Relaxed structures from a DFT study of one Zr atom on free-standing monolayer h-BN with a six-atom hole (one ring) whose 6 rim atoms each carry one H

They can include metastable forms and reference structures, such as a clean host or a free molecule. Learned potentials proposed many of the starting structures, and made any amorphous part.

A slab (B33H6N33Zr), relaxed in r2SCAN+rVV10:
73
Lattice="14.9964 0 0 -7.4982 12.9873 0 0 0 14" pbc="T T F"
H 13.431 0.904 6.069
H 0.035 2.158 6.377
H 5.646 11.877 6.375
H -5.789 12 6.907
N 11.239 0.721 7.075
B 10.003 1.443 7.115
B 12.561 1.406 7.12
N -0.011 2.895 7.112
N 9.991 2.889 7.111
N 12.493 2.892 7.076
B 11.25 3.602 7.116
N 4.985 11.549 7.109
N 8.743 0.723 7.194
B 7.498 1.444 7.206
N 4.993 2.887 7.24
N 7.492 2.888 7.176
B -1.279 3.614 7.154
B 6.247 3.609 7.207
B 8.748 3.607 7.152
N 6.243 5.053 7.212
N 8.743 5.054 7.176
N 11.243 5.053 7.195
B 7.496 5.772 7.206
B 9.996 5.771 7.206
N 7.494 7.219 7.239
N -4.945 11.512 7.197
B 3.728 12.287 7.152
N 3.741 0.723 7.324
N 6.245 0.723 7.257
B 5 1.445 7.261
N 2.491 2.883 7.311
B 1.238 3.606 7.274
B 3.748 3.611 7.266
N -1.256 5.053 7.29
N 3.744 5.051 7.285
B -2.508 5.771 7.283
B 4.995 5.773 7.258
N 4.995 7.218 7.284
N 9.994 7.217 7.258
B -3.75 7.933 7.334
B 6.245 7.935 7.265
B 8.746 7.934 7.26
N 6.246 9.387 7.309
N 8.742 9.384 7.323
B -4.99 10.096 7.302
B 4.993 10.111 7.272
N 2.493 11.548 7.288
B -3.741 12.26 7.302
B -1.248 12.267 7.333
B 1.246 12.272 7.281
N 1.244 5.045 7.367
B -0.009 5.77 7.355
B 2.494 5.771 7.358
N -2.502 7.214 7.354
N -0.002 7.213 7.401
N 2.498 7.215 7.393
B -1.253 7.935 7.392
B 1.247 7.938 7.407
B 3.746 7.94 7.357
N -3.746 9.374 7.372
N -1.249 9.378 7.404
N 1.25 9.381 7.4
N 3.75 9.386 7.365
B -2.497 10.099 7.383
B -0.001 10.104 7.391
B 2.496 10.109 7.354
N -2.493 11.544 7.372
N -0.001 11.546 7.353
Zr 14.531 0.268 7.513
B 2.532 1.465 7.459
B 7.495 10.061 7.458
H 1.558 0.898 7.931
H 7.499 11.188 7.93

A slab (B33H6N33Zr), relaxed in r2SCAN+rVV10:
73
Lattice="14.9964 0 0 -7.4982 12.9873 0 0 0 14" pbc="T T F"
H 5.639 11.879 5.923
H 7.467 11.329 6.435
H 13.521 0.829 6.622
N 4.953 11.506 6.585
N 11.235 0.711 6.746
B 4.979 10.043 6.692
B 3.713 12.256 6.711
B 9.984 1.441 6.842
B 12.47 1.435 6.81
N 4.991 7.205 6.841
B 3.738 7.914 6.841
B 6.243 7.933 6.835
N 3.727 9.355 6.776
N 6.228 9.369 6.777
B 2.485 10.083 6.828
N 2.487 11.533 6.829
N 8.744 0.715 6.887
B 7.496 1.441 6.93
N 7.5 2.883 6.929
N 9.996 2.879 6.89
N 12.497 2.86 6.912
B 6.252 3.608 6.941
B 8.746 3.608 6.916
B 11.245 3.599 6.913
N 3.75 5.045 6.939
N 6.249 5.048 6.918
N 8.746 5.048 6.926
N 11.243 5.041 6.936
B -2.503 5.766 6.948
B 2.497 5.763 6.938
B 4.998 5.767 6.9
B 7.497 5.776 6.918
B 9.993 5.774 6.932
N -0.005 7.205 6.946
N 2.491 7.202 6.899
N 7.493 7.216 6.906
N 9.99 7.216 6.936
B 1.242 7.924 6.913
B 8.738 7.956 6.927
N 1.241 9.368 6.895
B -0.007 10.091 6.936
N -4.94 11.51 6.944
N -0.002 11.536 6.943
H -5.812 12.007 6.856
B 1.238 12.259 6.893
N 3.757 0.724 7.017
N 6.253 0.718 6.967
B 5.008 1.443 6.987
N 0.002 2.939 7.021
N 2.509 2.881 7.034
N 5.004 2.884 6.974
B -1.248 3.602 6.964
B 1.252 3.608 7.015
B 3.757 3.607 6.983
N -1.256 5.045 6.956
N 1.25 5.048 6.971
B -0.004 5.763 6.96
N -2.503 7.205 6.957
B -3.753 7.93 6.956
B -1.255 7.927 6.955
N -3.746 9.367 6.97
N -1.252 9.37 6.962
N 8.734 9.395 6.954
B -5.002 10.088 6.957
B -2.503 10.092 6.976
B 7.468 10.15 7.041
N -2.49 11.537 6.994
B -3.74 12.257 6.988
B -1.249 12.259 6.973
B 2.537 1.456 7.069
H 0.01 1.933 7.081
H 1.499 0.853 7.154
Zr 6.675 12.174 8.077

A slab (B33H6N33Zr), relaxed in r2SCAN+rVV10:
73
Lattice="14.9964 0 0 -7.4982 12.9873 0 0 0 14" pbc="T T F"
H 7.499 11.198 6.103
H -5.636 11.886 6.318
H 5.62 11.947 6.492
H -0.034 1.991 6.809
H 1.486 0.874 6.854
N -4.99 11.528 7.046
B 2.527 1.464 7.102
N 2.497 2.889 7.145
N -0.011 2.969 7.074
B 8.744 7.951 7.146
N 6.247 9.389 7.141
N 8.754 9.38 7.09
B -5.002 10.075 7.135
N 3.747 0.726 7.153
B 5.002 1.451 7.23
N 4.996 2.892 7.226
B -1.253 3.634 7.247
B 1.245 3.628 7.162
B 3.75 3.619 7.211
B 6.248 3.618 7.242
N 6.247 5.056 7.225
N 8.746 5.056 7.226
B 5 5.784 7.246
B 7.497 5.785 7.204
B 9.994 5.783 7.238
N 7.497 7.219 7.162
N 9.998 7.22 7.217
B 6.253 7.956 7.175
B 5.009 10.085 7.241
B 7.506 10.189 7.156
N 4.994 11.542 7.218
B -3.753 12.264 7.173
N 6.246 0.728 7.309
B 7.497 1.452 7.313
B 9.991 1.454 7.335
N 7.496 2.892 7.269
N 9.996 2.893 7.295
N 12.496 2.894 7.322
B 8.744 3.619 7.263
B 11.241 3.621 7.286
N -1.254 5.069 7.335
N 1.251 5.064 7.298
N 3.748 5.058 7.26
N 11.246 5.059 7.274
B -2.503 5.785 7.328
B 0 5.786 7.343
B 2.501 5.783 7.314
N 4.999 7.223 7.252
B -3.752 7.939 7.287
B 3.753 7.941 7.336
N -3.745 9.379 7.276
B -2.503 10.104 7.342
N -2.507 11.553 7.329
N 8.747 0.729 7.358
N 11.251 0.731 7.383
N -2.5 7.223 7.355
N 0.001 7.226 7.399
N 2.5 7.222 7.375
B -1.251 7.945 7.394
B 1.252 7.945 7.411
N -1.251 9.389 7.41
N 1.252 9.389 7.446
N 3.75 9.383 7.369
B 0 10.109 7.438
B 2.505 10.105 7.427
N -0.002 11.554 7.432
B -1.254 12.273 7.364
B 1.25 12.273 7.426
B 3.754 12.269 7.366
B 12.457 1.481 7.484
N 2.505 11.554 7.452
Zr 7.539 12.459 7.562
H 13.463 0.93 7.897

A slab (B33H6N33Zr), relaxed in r2SCAN+rVV10:
73
Lattice="14.9964 0 0 -7.4982 12.9873 0 0 0 14" pbc="T T F"
H 0.109 2.218 5.773
H 13.435 0.828 6.411
N 0.027 2.909 6.536
B 12.446 1.454 6.74
N 12.493 2.878 6.719
B -1.241 3.599 6.689
B 1.284 3.614 6.793
N 11.245 0.717 6.949
N 2.498 2.889 6.923
N 9.996 2.882 6.938
B 11.24 3.606 6.873
N -1.251 5.034 6.871
N 11.244 5.044 6.947
N 1.251 5.053 6.921
B -2.5 5.763 6.946
B 0.002 5.765 6.915
Zr 0.424 0.286 6.985
N 6.245 0.718 7.03
N 8.743 0.718 6.989
B 7.488 1.439 7.01
B 9.985 1.44 6.959
N 4.997 2.885 7.041
N 7.496 2.883 7.026
B 3.74 3.597 6.996
B 6.24 3.601 7.048
B 8.741 3.603 7.005
N 3.748 5.049 7.013
B 2.501 5.769 7
B 9.994 5.765 7.044
N -2.505 7.207 7.007
N -0.006 7.208 6.971
N 2.495 7.213 7.04
B -1.255 7.931 6.997
B 1.244 7.93 7.011
N -1.258 9.374 7.017
N 1.242 9.373 7.018
B -0.007 10.096 7.001
N -0.006 11.538 6.984
N 2.484 11.538 7.023
B -1.253 12.265 7.023
B 1.238 12.26 6.987
N 3.75 0.719 7.143
B 2.424 1.406 7.077
B 4.982 1.438 7.068
N 6.247 5.048 7.08
N 8.746 5.046 7.054
B 4.994 5.764 7.081
B 7.493 5.764 7.112
N 4.995 7.21 7.145
N 9.995 7.208 7.129
B -3.753 7.934 7.088
B 3.742 7.929 7.108
N -3.76 9.38 7.139
N 3.74 9.371 7.136
B -2.504 10.102 7.082
B 2.489 10.094 7.061
N -2.497 11.54 7.086
B 3.727 12.257 7.098
N 7.496 7.21 7.205
B 6.241 7.922 7.234
B 8.748 7.921 7.238
B -3.728 12.287 7.223
N 6.243 9.372 7.347
B -4.994 10.106 7.333
B 4.978 10.092 7.285
N 4.917 11.514 7.333
N 8.748 9.37 7.376
B 7.495 10.04 7.438
N -4.964 11.546 7.445
H 7.482 11.237 7.648
H 5.748 12.032 7.586
H 1.677 1.078 8.227
H -5.569 11.964 8.168
